Relaxed structures: Pnma SrNbO3(010) on Fm-3m CaS(100)

1 cell of SrNbO3(010) on 2 of CaS(100), with [001] along [001]; the film is strained by +0.1% and +0.0% in the plane and +0.1% along its normal. The learned potential PET-MAD placed the film on the substrate, for up to three pairs of terminations. DFT then relaxed up to 6 Å on each side of the interface, with the rest of the substrate held and the rest of the film rigid, and the same atoms of each slab alone.

The interface (14 Ca, 6 Nb, 18 O, 14 S and 6 Sr atoms), relaxed in r2SCAN+rVV10:
58
Lattice="4.0193 4.0193 0 -4.0193 4.0193 0 0 0 43.2" pbc="T T F"
S -2.006 2.008 6.869
S -2.006 6.027 6.869
Ca -4.016 4.017 6.95
Ca 0.003 4.017 6.95
Ca -2.007 2.009 9.709
S -4.019 4.019 9.744
S 0 4.019 9.744
Ca -2.007 6.028 9.709
Ca 0 0 12.566
S -2.01 2.01 12.566
S 2.01 2.01 12.566
Ca 0 4.019 12.566
S 0 0 15.409
Ca -2.01 2.01 15.409
Ca 2.01 2.01 15.409
S 0 4.019 15.409
Ca 0 0 18.251
S -2.01 2.01 18.251
S 2.01 2.01 18.251
Ca 0 4.019 18.251
Ca -2.007 2.014 21.036
Ca 2.006 2.008 21.036
S 0.004 4.024 21.13
S 4.015 4.016 21.13
S -1.986 2.032 23.777
S 1.989 1.989 23.777
Ca 0.018 4.037 24.146
Ca -0.015 8.022 24.146
O 1.662 4.037 26.247
O -0.014 6.381 26.244
O -0.014 1.723 26.349
Nb 2 2.034 26.291
O -1.718 4.037 26.346
Nb 1.989 6.043 26.291
O 2.09 2.101 28.303
Sr -0.002 4.033 28.267
Sr 4.01 4.025 28.267
O 1.918 5.957 28.303
O 0 2.196 30.206
O -2.192 4.023 30.212
Nb -2.001 2.019 30.313
Nb 2.004 2.006 30.313
O 2.185 4.024 30.435
O -0.001 5.858 30.441
O 1.829 1.894 32.347
O -1.881 2.186 32.347
Sr 0.06 3.974 32.291
Sr 0.049 7.979 32.291
O 2.2 4.035 34.172
O -0.009 5.848 34.163
Nb -2.018 2.036 34.366
Nb 1.988 2.024 34.364
O -0.009 2.229 34.52
O -2.22 4.036 34.511
Sr 3.847 4.064 36.191
Sr -0.047 4.198 36.191
O 1.858 5.78 36.347
O -1.754 6.174 36.347

The strained slab of Pnma SrNbO3(010) alone (6 Nb, 18 O and 6 Sr atoms), relaxed in r2SCAN+rVV10:
30
Lattice="4.0193 4.0193 0 -4.0193 4.0193 0 0 0 23.04" pbc="T T F"
O 2.006 4.027 6.48
O -0.001 6.038 6.476
O -0.001 2.02 6.615
Nb 2.019 2.031 6.583
O -2.013 4.027 6.612
Nb 1.993 6.025 6.583
Sr -0.005 0.019 8.356
Sr -0.014 4.029 8.356
O 1.921 5.928 8.509
O -1.899 6.117 8.509
O 0.008 2.209 10.391
O -2.204 4.017 10.398
Nb -1.994 2.01 10.517
Nb -2.006 6.019 10.517
O 2.208 4.017 10.641
O 0.007 5.836 10.647
O 1.84 1.885 12.538
O -1.871 2.177 12.538
Sr 0.07 3.965 12.482
Sr 0.059 7.97 12.482
O 2.211 4.026 14.363
O 0.001 5.84 14.355
Nb -2.008 2.028 14.557
Nb 1.998 2.015 14.555
O 0.001 2.22 14.711
O -2.21 4.027 14.703
Sr 3.858 4.055 16.382
Sr -0.037 4.189 16.382
O 1.868 5.771 16.538
O -1.744 6.165 16.538

The interface (14 Ca, 6 Nb, 18 O, 14 S and 6 Sr atoms), relaxed in r2SCAN+rVV10:
58
Lattice="4.0193 4.0193 0 -4.0193 4.0193 0 0 0 43.2" pbc="T T F"
S -2.006 2.008 6.797
S -2.006 6.027 6.797
Ca -4.016 4.017 6.879
Ca 0.003 4.017 6.879
Ca -2.007 2.009 9.637
Ca -2.007 6.028 9.637
S -4.019 4.019 9.672
S 0 4.019 9.672
Ca 0 0 12.495
S -2.01 2.01 12.495
S 2.01 2.01 12.495
Ca 0 4.019 12.495
S 0 0 15.337
Ca -2.01 2.01 15.337
Ca 2.01 2.01 15.337
S 0 4.019 15.337
Ca 0 0 18.179
S -2.01 2.01 18.179
S 2.01 2.01 18.179
Ca 0 4.019 18.179
Ca -2.005 2.013 20.997
S 0.005 4.023 21.029
Ca -2.01 6.027 20.997
S -0.001 8.036 21.029
S -1.993 2.024 23.798
S -2.019 6.017 23.798
Ca 0.015 4.032 23.937
Ca -0.007 8.029 23.937
O 0.095 4.112 26.314
O -0.086 7.949 26.314
Sr 1.971 5.987 26.627
Sr -1.96 6.072 26.627
O 0.001 2.011 28.302
O -2.004 4.025 28.299
Nb -4.004 4.027 28.362
Nb -0.002 4.011 28.362
O 2.015 4.015 28.481
O 0.011 6.03 28.479
O 0.102 0.112 30.392
Sr -1.984 1.984 30.433
O -0.111 3.931 30.392
Sr -1.98 6.008 30.433
O 2.007 3.82 32.285
O 0.209 6.039 32.297
Nb 0.003 0.012 32.41
Nb -0.006 4.024 32.409
O -0.219 2.019 32.507
O -2.012 4.248 32.516
O 3.934 3.949 34.416
O 0.082 4.102 34.416
Sr -2.034 2.049 34.536
Sr 1.973 2.038 34.537
O -0.016 2.033 36.325
O -2.026 4.042 36.319
Nb 3.987 4.039 36.353
Nb -0.008 4.06 36.353
O 1.993 4.051 36.428
O -0.024 6.053 36.422

The strained slab of Pnma SrNbO3(010) alone (6 Nb, 18 O and 6 Sr atoms), relaxed in r2SCAN+rVV10:
30
Lattice="4.0193 4.0193 0 -4.0193 4.0193 0 0 0 23.04" pbc="T T F"
O 0.237 4.169 6.518
O -0.147 7.819 6.518
Sr 1.957 2.191 6.601
Sr 1.841 6.09 6.602
O -0.279 2.035 8.336
O -2.025 4.307 8.328
Nb -0.019 0.034 8.464
Nb -0.025 4.049 8.464
O 1.995 3.789 8.665
O 0.241 6.053 8.657
O 0.117 0.164 10.492
O -0.163 3.922 10.492
Sr -1.96 5.995 10.547
Sr 2.051 5.986 10.546
O 2.007 3.824 12.397
O 0.208 6.043 12.408
Nb 0.003 0.016 12.521
Nb -0.006 4.028 12.521
O -0.219 2.023 12.618
O -2.012 4.252 12.627
O 3.934 3.953 14.527
O 0.082 4.106 14.527
Sr 1.972 2.042 14.648
Sr -2.034 2.053 14.647
O -0.016 2.037 16.436
O -2.026 4.046 16.43
Nb 3.987 4.043 16.465
Nb -0.009 4.064 16.465
O 1.993 4.054 16.539
O -0.024 6.057 16.534
